Relaxed structures from a DFT study of the reaction N-H* + SiMe3(NMe2) → N-SiMe3* + HNMe2 (first ligand exchange) on GaN(10-10), with one NH2 on each top Ga and one H on each top N

They can include metastable forms and reference structures, such as a clean host or a free molecule. Learned potentials proposed many of the starting structures, and made any amorphous part.

A slab (C5Ga48H51N61Si), relaxed in r2SCAN+rVV10 with the first 72 atoms held:
166
Lattice="10.8451 0 0 -4.9375 9.0948 0 0 0 32.5" pbc="T T F"
H 2.153 0.94 6
H 4.947 2.454 6.001
H 7.739 3.969 6
H -0.313 5.485 6.001
H 2.476 7.003 6
H 5.271 8.517 6.001
H 4.32 0.944 6.148
H 7.113 2.458 6.148
H -0.94 3.975 6.149
H 1.854 5.49 6.149
H 4.644 7.007 6.148
H -3.407 8.523 6.148
N 1.445 0.383 6.471
N 4.237 1.899 6.471
N 7.03 3.414 6.471
N -1.023 4.93 6.472
N 1.769 6.446 6.472
N 4.561 7.962 6.471
H 8.385 1.216 7.479
H 0.332 2.733 7.479
H 3.125 4.248 7.479
H 5.918 5.764 7.479
H -2.135 7.279 7.479
H 0.656 8.796 7.479
Ga 1.394 0.711 8.309
Ga 4.186 2.227 8.309
Ga 6.979 3.743 8.309
Ga -1.074 5.258 8.309
Ga 1.718 6.775 8.31
Ga 4.51 8.29 8.309
N 8.537 0.934 8.448
N 0.484 2.45 8.448
N 3.276 3.966 8.448
N 6.068 5.481 8.448
N -1.985 6.997 8.448
N 0.807 8.513 8.448
Ga 6.809 0.778 9.312
N 3.084 0.95 9.274
Ga -1.244 2.294 9.312
N 5.876 2.466 9.274
Ga 1.548 3.81 9.312
N 8.668 3.982 9.274
Ga 4.341 5.326 9.312
N 0.615 5.498 9.275
Ga -3.712 6.841 9.312
N 3.407 7.013 9.274
Ga -0.92 8.357 9.312
N 6.199 8.529 9.274
N 7.122 0.198 11.128
Ga 2.79 1.514 11.105
N -0.93 1.714 11.127
Ga 5.582 3.03 11.106
N 1.862 3.23 11.127
Ga 8.374 4.546 11.106
N 4.654 4.745 11.127
Ga 0.321 6.062 11.106
N -3.399 6.261 11.127
Ga 3.113 7.577 11.106
N -0.607 7.777 11.128
Ga 5.905 9.093 11.105
Ga 5.421 0.001 12.048
N 1.697 0.198 12.031
Ga 8.213 1.517 12.048
N 4.489 1.714 12.031
Ga 0.16 3.033 12.048
N 7.282 3.229 12.032
Ga 2.952 4.549 12.048
N -0.771 4.745 12.032
Ga 5.745 6.064 12.048
N 2.021 6.261 12.031
Ga -2.309 7.58 12.048
N 4.813 7.777 12.031
Ga 1.396 0.76 13.863
N 8.516 0.955 13.877
Ga 4.188 2.275 13.864
N 0.463 2.47 13.876
Ga 6.979 3.791 13.864
N 3.256 3.986 13.875
Ga -1.075 5.307 13.863
N 6.048 5.502 13.876
Ga 1.717 6.823 13.863
N -2.005 7.018 13.876
Ga 4.51 8.339 13.862
N 0.786 8.534 13.877
Ga 6.816 0.757 14.8
N 3.098 0.956 14.786
Ga 9.608 2.273 14.798
N 5.889 2.472 14.789
Ga 1.556 3.788 14.796
N -2.165 3.987 14.787
Ga 4.347 5.304 14.797
N 0.627 5.503 14.784
Ga 7.14 6.819 14.799
N 3.42 7.019 14.782
Ga -0.914 8.335 14.799
N -4.632 8.535 14.782
Ga -0.009 0.02 16.6
N 7.111 0.197 16.628
Ga 2.785 1.533 16.604
N 9.905 1.713 16.625
Ga 5.577 3.049 16.609
N 1.854 3.227 16.623
Ga -2.477 4.563 16.606
N 4.644 4.741 16.625
Ga 0.314 6.081 16.602
N 7.436 6.255 16.627
Ga 3.106 7.6 16.599
N -0.619 7.773 16.628
N 1.717 0.174 17.48
N 4.51 1.688 17.49
N 7.303 3.205 17.492
N -0.75 4.72 17.485
N 2.041 6.24 17.477
N 4.832 7.755 17.472
Ga 8.224 1.475 17.597
Ga 0.17 2.992 17.584
Ga 2.955 4.515 17.582
Ga 5.746 6.033 17.58
Ga -2.305 7.542 17.588
Ga 0.49 9.054 17.591
H 1.532 0.547 18.418
H 4.334 2.054 18.431
H 7.126 3.574 18.432
H -0.93 5.09 18.425
H 1.859 6.613 18.416
H 4.649 8.136 18.408
N 8.545 0.771 19.311
N 0.499 2.327 19.321
N 3.265 3.877 19.329
N 6.028 5.399 19.337
N -2.011 6.886 19.335
N 0.791 8.369 19.324
H 7.82 0.093 19.542
H -0.244 1.691 19.607
H 2.587 3.16 19.579
H 5.307 4.716 19.566
H -2.742 6.22 19.581
H 0.061 7.7 19.567
H 0.54 3.053 20.027
H 5.968 6.125 20.044
H 8.577 1.431 20.089
H 3.213 4.585 20.054
H -2.025 7.601 20.055
H 0.798 9.064 20.062
H 6.084 2.19 20.356
H -1.368 4.062 20.783
H 7.72 4.153 20.901
C 5.767 2.363 21.389
H 5.47 3.411 21.462
C 8.628 3.943 21.469
H 4.868 1.767 21.569
H 2.764 8.731 21.835
N 8.607 2.595 22.012
H -0.146 2.376 22.076
H -2.112 4.717 22.246
Si 7.112 1.929 22.61
C -1.016 2.287 22.737
C 7.31 0.075 22.756
H 1.403 8.707 22.959
H 9.806 1.262 23.11
H -0.85 2.961 23.592
H 3.039 8.888 23.573
C 6.65 2.619 24.292
H 6.538 3.706 24.256
H 5.704 2.202 24.648
H 7.411 2.389 25.041

A slab (C5Ga48H51N61Si), relaxed in r2SCAN+rVV10 with the first 72 atoms held:
166
Lattice="10.8451 0 0 -4.9375 9.0948 0 0 0 32.5" pbc="T T F"
H 2.153 0.94 6
H 4.947 2.454 6.001
H 7.739 3.969 6
H -0.313 5.485 6.001
H 2.476 7.003 6
H 5.271 8.517 6.001
H 4.32 0.944 6.148
H 7.113 2.458 6.148
H -0.94 3.975 6.149
H 1.854 5.49 6.149
H 4.644 7.007 6.148
H -3.407 8.523 6.148
N 1.445 0.383 6.471
N 4.237 1.899 6.471
N 7.03 3.414 6.471
N -1.023 4.93 6.472
N 1.769 6.446 6.472
N 4.561 7.962 6.471
H 8.385 1.216 7.479
H 0.332 2.733 7.479
H 3.125 4.248 7.479
H 5.918 5.764 7.479
H -2.135 7.279 7.479
H 0.656 8.796 7.479
Ga 1.394 0.711 8.309
Ga 4.186 2.227 8.309
Ga 6.979 3.743 8.309
Ga -1.074 5.258 8.309
Ga 1.718 6.775 8.31
Ga 4.51 8.29 8.309
N 8.537 0.934 8.448
N 0.484 2.45 8.448
N 3.276 3.966 8.448
N 6.068 5.481 8.448
N -1.985 6.997 8.448
N 0.807 8.513 8.448
Ga 6.809 0.778 9.312
N 3.084 0.95 9.274
Ga -1.244 2.294 9.312
N 5.876 2.466 9.274
Ga 1.548 3.81 9.312
N 8.668 3.982 9.274
Ga 4.341 5.326 9.312
N 0.615 5.498 9.275
Ga -3.712 6.841 9.312
N 3.407 7.013 9.274
Ga -0.92 8.357 9.312
N 6.199 8.529 9.274
N 7.122 0.198 11.128
Ga 2.79 1.514 11.105
N -0.93 1.714 11.127
Ga 5.582 3.03 11.106
N 1.862 3.23 11.127
Ga 8.374 4.546 11.106
N 4.654 4.745 11.127
Ga 0.321 6.062 11.106
N -3.399 6.261 11.127
Ga 3.113 7.577 11.106
N -0.607 7.777 11.128
Ga 5.905 9.093 11.105
Ga 5.421 0.001 12.048
N 1.697 0.198 12.031
Ga 8.213 1.517 12.048
N 4.489 1.714 12.031
Ga 0.16 3.033 12.048
N 7.282 3.229 12.032
Ga 2.952 4.549 12.048
N -0.771 4.745 12.032
Ga 5.745 6.064 12.048
N 2.021 6.261 12.031
Ga -2.309 7.58 12.048
N 4.813 7.777 12.031
Ga 1.396 0.76 13.863
N 8.516 0.955 13.876
Ga 4.188 2.276 13.864
N 0.464 2.471 13.876
Ga 6.979 3.791 13.864
N 3.255 3.986 13.877
Ga -1.075 5.306 13.864
N 6.047 5.501 13.877
Ga 1.717 6.823 13.862
N -2.005 7.018 13.876
Ga 4.51 8.338 13.862
N 0.786 8.534 13.876
Ga 6.816 0.757 14.798
N 3.097 0.957 14.786
Ga 9.608 2.273 14.798
N 5.889 2.472 14.788
Ga 1.555 3.788 14.799
N -2.165 3.987 14.788
Ga 4.347 5.303 14.799
N 0.627 5.503 14.785
Ga 7.139 6.819 14.798
N 3.419 7.017 14.781
Ga -0.914 8.336 14.797
N -4.631 8.535 14.781
Ga -0.01 0.018 16.599
N 7.11 0.196 16.624
Ga 2.784 1.535 16.604
N 9.906 1.712 16.626
Ga 5.579 3.048 16.608
N 1.852 3.227 16.628
Ga -2.478 4.562 16.607
N 4.644 4.739 16.628
Ga 0.314 6.083 16.602
N 7.436 6.255 16.627
Ga 3.108 7.599 16.598
N -0.619 7.774 16.625
N 1.715 0.176 17.48
N 4.509 1.691 17.489
N 7.305 3.201 17.495
N -0.751 4.723 17.485
N 2.041 6.241 17.479
N 4.835 7.75 17.469
Ga 8.224 1.471 17.595
Ga 0.165 2.995 17.587
Ga 2.956 4.514 17.587
Ga 5.748 6.03 17.586
Ga -2.306 7.544 17.583
Ga 0.489 9.056 17.587
H 1.536 0.54 18.421
H 4.333 2.055 18.431
H 7.125 3.576 18.433
H -0.928 5.095 18.425
H 1.863 6.61 18.419
H 4.641 8.144 18.4
N 8.541 0.708 19.282
N 0.468 2.351 19.337
N 3.252 3.885 19.342
N 6.048 5.381 19.334
N -2.001 6.898 19.329
N 0.787 8.396 19.332
H 7.791 0.056 19.51
H -0.238 1.664 19.593
H 2.551 3.187 19.588
H 5.326 4.704 19.579
H -2.711 6.213 19.582
H 0.075 7.707 19.568
H 6.016 6.103 20.047
H 5.684 0.013 20.055
H 8.641 1.312 20.095
H 0.435 3.067 20.055
H 3.19 4.609 20.051
H -2.02 7.61 20.052
H 6.346 2.231 20.591
H -1.931 4.094 20.756
C 6.163 2.47 21.643
H 5.529 3.359 21.663
C -2.224 4.288 21.792
H 7.938 5.141 21.776
H 3.943 8.498 21.826
H -0.036 0.879 21.997
H 5.587 1.655 22.087
H 7.264 0.023 22.151
N 8.81 1.435 22.33
H -1.334 4.594 22.345
C 8.306 0.082 22.467
Si 7.766 2.809 22.543
H -0.26 2.534 22.566
C -0.628 1.513 22.669
H 3.437 8.802 23.5
H -0.425 1.181 23.7
C 7.395 3.161 24.347
H 6.745 4.034 24.457
H 6.892 2.316 24.824
H 8.311 3.36 24.908

A slab (C5Ga48H51N61Si), relaxed in r2SCAN+rVV10 with the first 72 atoms held:
166
Lattice="10.8451 0 0 -4.9375 9.0948 0 0 0 32.5" pbc="T T F"
H 2.153 0.94 6
H 4.947 2.454 6.001
H 7.739 3.969 6
H -0.313 5.485 6.001
H 2.476 7.003 6
H 5.271 8.517 6.001
H 4.32 0.944 6.148
H 7.113 2.458 6.148
H -0.94 3.975 6.149
H 1.854 5.49 6.149
H 4.644 7.007 6.148
H -3.407 8.523 6.148
N 1.445 0.383 6.471
N 4.237 1.899 6.471
N 7.03 3.414 6.471
N -1.023 4.93 6.472
N 1.769 6.446 6.472
N 4.561 7.962 6.471
H 8.385 1.216 7.479
H 0.332 2.733 7.479
H 3.125 4.248 7.479
H 5.918 5.764 7.479
H -2.135 7.279 7.479
H 0.656 8.796 7.479
Ga 1.394 0.711 8.309
Ga 4.186 2.227 8.309
Ga 6.979 3.743 8.309
Ga -1.074 5.258 8.309
Ga 1.718 6.775 8.31
Ga 4.51 8.29 8.309
N 8.537 0.934 8.448
N 0.484 2.45 8.448
N 3.276 3.966 8.448
N 6.068 5.481 8.448
N -1.985 6.997 8.448
N 0.807 8.513 8.448
Ga 6.809 0.778 9.312
N 3.084 0.95 9.274
Ga -1.244 2.294 9.312
N 5.876 2.466 9.274
Ga 1.548 3.81 9.312
N 8.668 3.982 9.274
Ga 4.341 5.326 9.312
N 0.615 5.498 9.275
Ga -3.712 6.841 9.312
N 3.407 7.013 9.274
Ga -0.92 8.357 9.312
N 6.199 8.529 9.274
N 7.122 0.198 11.128
Ga 2.79 1.514 11.105
N -0.93 1.714 11.127
Ga 5.582 3.03 11.106
N 1.862 3.23 11.127
Ga 8.374 4.546 11.106
N 4.654 4.745 11.127
Ga 0.321 6.062 11.106
N -3.399 6.261 11.127
Ga 3.113 7.577 11.106
N -0.607 7.777 11.128
Ga 5.905 9.093 11.105
Ga 5.421 0.001 12.048
N 1.697 0.198 12.031
Ga 8.213 1.517 12.048
N 4.489 1.714 12.031
Ga 0.16 3.033 12.048
N 7.282 3.229 12.032
Ga 2.952 4.549 12.048
N -0.771 4.745 12.032
Ga 5.745 6.064 12.048
N 2.021 6.261 12.031
Ga -2.309 7.58 12.048
N 4.813 7.777 12.031
Ga 1.395 0.76 13.863
N 8.517 0.955 13.876
Ga 4.187 2.276 13.864
N 0.464 2.471 13.876
Ga 6.979 3.791 13.864
N 3.256 3.986 13.877
Ga -1.074 5.306 13.864
N 6.048 5.502 13.877
Ga 1.718 6.823 13.862
N -2.006 7.018 13.876
Ga 4.511 8.338 13.863
N 0.786 8.533 13.875
Ga 6.815 0.756 14.796
N 3.096 0.956 14.787
Ga 9.609 2.272 14.798
N 5.888 2.472 14.786
Ga 1.556 3.788 14.8
N -2.165 3.986 14.786
Ga 4.348 5.304 14.8
N 0.628 5.503 14.785
Ga 7.139 6.819 14.799
N 3.419 7.017 14.781
Ga -0.914 8.336 14.797
N -4.631 8.535 14.784
Ga 10.836 0.014 16.604
N 7.109 0.194 16.621
Ga 2.783 1.535 16.605
N 9.91 1.711 16.626
Ga 5.577 3.049 16.605
N 1.852 3.227 16.63
Ga -2.478 4.564 16.604
N 4.645 4.741 16.628
Ga 0.315 6.083 16.602
N 7.436 6.256 16.627
Ga 3.109 7.599 16.598
N -0.617 7.775 16.625
N 1.718 0.173 17.488
N 4.508 1.692 17.484
N 7.304 3.203 17.486
N -0.752 4.725 17.48
N 2.041 6.241 17.482
N 4.835 7.745 17.473
Ga 8.223 1.475 17.586
Ga 0.163 2.998 17.585
Ga 2.959 4.513 17.59
Ga 5.75 6.026 17.593
Ga -2.301 7.538 17.587
Ga 0.488 9.06 17.584
H 1.545 0.534 18.432
H 4.33 2.059 18.425
H 7.129 3.568 18.428
H -0.931 5.095 18.419
H 1.866 6.605 18.424
H 4.622 8.147 18.397
N 8.521 0.694 19.262
N 3.262 3.878 19.343
N 6.061 5.376 19.34
N -1.981 6.878 19.328
N 0.778 8.427 19.342
N 0.472 2.397 19.35
H 7.731 0.099 19.51
H -0.203 1.688 19.624
H 2.536 3.209 19.598
H 5.344 4.695 19.588
H -2.707 6.205 19.574
H 0.078 7.726 19.579
H 5.643 0.057 20.05
H 0.399 3.133 20.045
H 6.018 6.101 20.049
H -2.021 7.598 20.042
H 8.721 1.261 20.08
H 3.24 4.607 20.05
H 6.11 8.53 20.37
H 3.273 7.498 20.957
C -4.459 8.556 21.428
H 1.159 0.305 21.566
H -3.901 7.644 21.661
H 7.281 2.176 21.934
H 4.172 6.359 21.97
C 3.654 7.323 21.966
H -1.355 3.168 22.125
H 7.079 0.434 22.156
N 9.055 1.121 22.322
C 7.628 1.308 22.509
H 0.03 2.148 22.533
Si 4.856 8.65 22.501
H 2.799 7.231 22.64
C -1.037 2.298 22.713
H 7.354 1.483 23.562
H -1.169 2.554 23.776
C 5.363 8.339 24.28
H 5.82 7.353 24.398
H -4.756 9.08 24.625
H 4.501 8.386 24.951

A slab (C5Ga48H51N61Si), relaxed in r2SCAN+rVV10 with the first 72 atoms held:
166
Lattice="10.8451 0 0 -4.9375 9.0948 0 0 0 32.5" pbc="T T F"
H 2.153 0.94 6
H 4.947 2.454 6.001
H 7.739 3.969 6
H -0.313 5.485 6.001
H 2.476 7.002 6
H 5.27 8.517 6.001
H 4.32 0.944 6.148
H 7.113 2.458 6.148
H -0.94 3.975 6.149
H 1.854 5.49 6.149
H 4.644 7.007 6.148
H -3.407 8.523 6.148
N 1.445 0.383 6.471
N 4.237 1.899 6.471
N 7.03 3.414 6.471
N -1.023 4.93 6.472
N 1.769 6.446 6.472
N 4.561 7.962 6.471
H 8.385 1.216 7.479
H 0.332 2.733 7.479
H 3.125 4.248 7.479
H 5.918 5.764 7.479
H -2.136 7.279 7.479
H 0.656 8.796 7.479
Ga 1.394 0.711 8.309
Ga 4.186 2.227 8.309
Ga 6.978 3.742 8.309
Ga -1.074 5.258 8.31
Ga 1.718 6.775 8.31
Ga 4.51 8.29 8.309
N 8.537 0.934 8.448
N 0.484 2.45 8.448
N 3.276 3.966 8.448
N 6.068 5.481 8.448
N -1.985 6.997 8.448
N 0.807 8.513 8.448
Ga 6.809 0.778 9.312
N 3.084 0.95 9.274
Ga -1.244 2.294 9.312
N 5.876 2.466 9.274
Ga 1.548 3.81 9.312
N 8.668 3.982 9.274
Ga 4.341 5.326 9.312
N 0.615 5.498 9.275
Ga -3.712 6.842 9.312
N 3.407 7.013 9.274
Ga -0.92 8.357 9.312
N 6.199 8.529 9.274
N 7.122 0.198 11.128
Ga 2.79 1.514 11.105
N -0.93 1.714 11.127
Ga 5.582 3.03 11.106
N 1.862 3.23 11.127
Ga 8.374 4.546 11.106
N 4.654 4.746 11.127
Ga 0.321 6.062 11.106
N -3.399 6.261 11.127
Ga 3.113 7.577 11.106
N -0.607 7.777 11.128
Ga 5.905 9.093 11.105
Ga 5.421 0.001 12.048
N 1.697 0.198 12.031
Ga 8.213 1.517 12.047
N 4.49 1.714 12.031
Ga 0.16 3.033 12.048
N 7.282 3.229 12.032
Ga 2.952 4.549 12.048
N -0.771 4.745 12.031
Ga 5.744 6.064 12.048
N 2.021 6.261 12.031
Ga -2.309 7.58 12.048
N 4.813 7.777 12.031
Ga 1.395 0.76 13.862
N 8.516 0.955 13.876
Ga 4.188 2.276 13.863
N 0.463 2.471 13.877
Ga 6.98 3.791 13.864
N 3.256 3.986 13.876
Ga -1.074 5.307 13.864
N 6.048 5.502 13.876
Ga 1.718 6.822 13.863
N -2.005 7.018 13.876
Ga 4.51 8.339 13.862
N 0.787 8.534 13.877
Ga 6.816 0.756 14.799
N 3.098 0.956 14.782
Ga 9.608 2.273 14.8
N 5.89 2.472 14.786
Ga 1.555 3.788 14.798
N -2.164 3.988 14.789
Ga 4.348 5.304 14.797
N 0.627 5.503 14.787
Ga 7.14 6.819 14.798
N 3.419 7.019 14.784
Ga -0.913 8.335 14.799
N -4.633 8.534 14.782
Ga -0.009 0.022 16.599
N 7.111 0.194 16.628
Ga 2.783 1.535 16.6
N 9.903 1.713 16.627
Ga 5.577 3.049 16.605
N 1.852 3.228 16.624
Ga -2.476 4.564 16.609
N 4.647 4.742 16.624
Ga 0.315 6.079 16.606
N 7.437 6.257 16.625
Ga 3.106 7.597 16.602
N -0.617 7.771 16.627
N 1.717 0.176 17.473
N 4.509 1.689 17.48
N 7.302 3.205 17.49
N -0.75 4.72 17.492
N 2.042 6.236 17.484
N 4.833 7.756 17.477
Ga 8.22 1.475 17.592
Ga 0.171 2.99 17.597
Ga 2.961 4.508 17.583
Ga 5.748 6.031 17.582
Ga -2.307 7.548 17.582
Ga 0.487 9.058 17.588
H 1.533 0.559 18.408
H 4.325 2.062 18.418
H 7.124 3.572 18.431
H -0.925 5.088 18.432
H 1.861 6.605 18.424
H 4.654 8.127 18.416
N 8.524 0.792 19.326
N 0.492 2.286 19.31
N 3.288 3.847 19.322
N 6.053 5.397 19.332
N -2.021 6.915 19.339
N 0.786 8.4 19.334
H -0.238 1.613 19.541
H 7.807 0.109 19.566
H 2.549 3.206 19.606
H 5.371 4.682 19.579
H -2.74 6.228 19.567
H 0.052 7.737 19.582
H 3.32 4.575 20.027
H -2.088 7.641 20.046
H 5.715 0.021 20.053
H 8.516 1.487 20.064
H 0.528 2.948 20.086
H 5.996 6.108 20.053
H -1.967 3.716 20.38
H 1.458 5.628 20.862
H -0.3 5.708 20.967
C 8.577 3.898 21.416
H -2.545 4.951 21.489
C 0.604 5.476 21.534
H 7.67 3.318 21.61
H -0.37 1.147 21.82
N 0.582 4.103 22.016
H 2.674 3.901 22.068
H 0.7 6.214 22.348
Si -0.915 3.443 22.621
C 1.806 3.761 22.721
C -0.733 1.588 22.751
H 9.142 1.136 22.976
H 1.792 2.714 23.025
H -0.051 1.294 23.552
H 1.967 4.379 23.619
C -1.351 4.125 24.312
H -1.461 5.213 24.286
H 8.551 3.71 24.678
H -0.581 3.887 25.051

A slab (C3Ga48H44N60Si), relaxed in r2SCAN+rVV10 with the first 72 atoms held:
156
Lattice="10.8451 0 0 -4.9375 9.0948 0 0 0 32.5" pbc="T T F"
H 2.153 0.94 6
H 4.947 2.454 6.001
H 7.739 3.969 6
H -0.313 5.485 6.001
H 2.476 7.003 6
H 5.271 8.517 6.001
H 4.32 0.944 6.148
H 7.113 2.458 6.148
H -0.94 3.975 6.149
H 1.854 5.49 6.149
H 4.644 7.007 6.148
H -3.407 8.523 6.148
N 1.445 0.383 6.471
N 4.237 1.899 6.471
N 7.03 3.414 6.471
N -1.023 4.93 6.472
N 1.769 6.446 6.472
N 4.561 7.962 6.471
H 8.385 1.216 7.479
H 0.332 2.733 7.479
H 3.125 4.248 7.479
H 5.918 5.764 7.479
H -2.135 7.279 7.479
H 0.656 8.796 7.479
Ga 1.394 0.711 8.309
Ga 4.186 2.227 8.309
Ga 6.979 3.743 8.309
Ga -1.074 5.258 8.309
Ga 1.718 6.775 8.31
Ga 4.51 8.29 8.309
N 8.537 0.934 8.448
N 0.484 2.45 8.448
N 3.276 3.966 8.448
N 6.068 5.481 8.448
N -1.985 6.997 8.448
N 0.807 8.513 8.448
Ga 6.809 0.778 9.312
N 3.084 0.95 9.274
Ga -1.244 2.294 9.312
N 5.876 2.466 9.274
Ga 1.548 3.81 9.312
N 8.668 3.982 9.274
Ga 4.341 5.326 9.312
N 0.615 5.498 9.275
Ga -3.712 6.841 9.312
N 3.407 7.013 9.274
Ga -0.92 8.357 9.312
N 6.199 8.529 9.274
N 7.122 0.198 11.128
Ga 2.79 1.514 11.105
N -0.93 1.714 11.127
Ga 5.582 3.03 11.106
N 1.862 3.23 11.127
Ga 8.374 4.546 11.106
N 4.654 4.745 11.127
Ga 0.321 6.062 11.106
N -3.399 6.261 11.127
Ga 3.113 7.577 11.106
N -0.607 7.777 11.128
Ga 5.905 9.093 11.105
Ga 5.421 0.001 12.048
N 1.697 0.198 12.031
Ga 8.213 1.517 12.048
N 4.489 1.714 12.031
Ga 0.16 3.033 12.048
N 7.282 3.229 12.032
Ga 2.952 4.549 12.048
N -0.771 4.745 12.032
Ga 5.745 6.064 12.048
N 2.021 6.261 12.031
Ga -2.309 7.58 12.048
N 4.813 7.777 12.031
Ga 1.395 0.76 13.863
N 8.516 0.956 13.878
Ga 4.188 2.275 13.862
N 0.46 2.469 13.88
Ga 6.979 3.791 13.865
N 3.256 3.986 13.874
Ga -1.075 5.306 13.863
N 6.048 5.503 13.876
Ga 1.718 6.823 13.863
N -2.007 7.017 13.875
Ga 4.509 8.34 13.862
N 0.789 8.535 13.877
Ga 6.817 0.758 14.803
N 3.099 0.955 14.781
Ga 9.605 2.271 14.808
N 5.888 2.471 14.785
Ga 1.556 3.788 14.795
N -2.164 3.988 14.788
Ga 4.346 5.304 14.796
N 0.628 5.501 14.782
Ga 7.139 6.821 14.798
N 3.42 7.02 14.783
Ga -0.913 8.334 14.796
N 6.21 8.536 14.785
Ga -0.009 0.025 16.601
N 7.117 0.202 16.633
Ga 2.788 1.53 16.6
N 9.894 1.712 16.646
Ga 5.573 3.048 16.602
N 1.859 3.225 16.62
Ga -2.473 4.568 16.606
N 4.643 4.741 16.622
Ga 0.317 6.078 16.601
N 7.436 6.257 16.626
Ga 3.103 7.601 16.599
N -0.619 7.767 16.619
N 1.72 0.171 17.47
N 4.514 1.682 17.486
N 7.294 3.221 17.481
N -0.744 4.716 17.49
N 2.045 6.234 17.475
N 4.831 7.759 17.476
Ga 8.202 1.497 17.617
Ga 0.181 2.99 17.587
Ga 2.959 4.512 17.585
Ga 5.747 6.028 17.578
Ga -2.305 7.544 17.584
Ga 0.492 9.045 17.588
H 1.538 0.558 18.404
H 4.343 2.047 18.428
H 7.108 3.585 18.42
H -0.924 5.095 18.426
H 1.85 6.618 18.408
H 4.664 8.094 18.427
N 0.548 2.245 19.287
N 3.279 3.867 19.331
N 6.006 5.413 19.336
N -2.001 6.901 19.33
N 0.801 8.304 19.292
N 8.34 0.921 19.405
H 7.884 0.01 19.457
H -0.232 1.643 19.549
H 0.051 7.659 19.538
H 2.628 3.121 19.564
H 5.279 4.748 19.595
H -2.699 6.209 19.59
H 0.631 2.921 20.038
H 6.015 6.135 20.048
H 0.863 8.983 20.04
H 3.18 4.566 20.06
H -2.026 7.615 20.05
H -1.388 3.763 20.215
H 7.731 4.088 20.423
C 8.584 3.533 20.826
Si 8.22 1.704 20.947
H 5.732 1.966 21.044
C 6.506 1.57 21.71
H -0.391 1.001 21.825
H -2.07 3.929 21.828
H 6.238 0.547 21.985
C 9.414 0.888 22.144
H 4.272 8.911 22.218
H 6.469 2.164 22.628
H 9.326 1.309 23.149
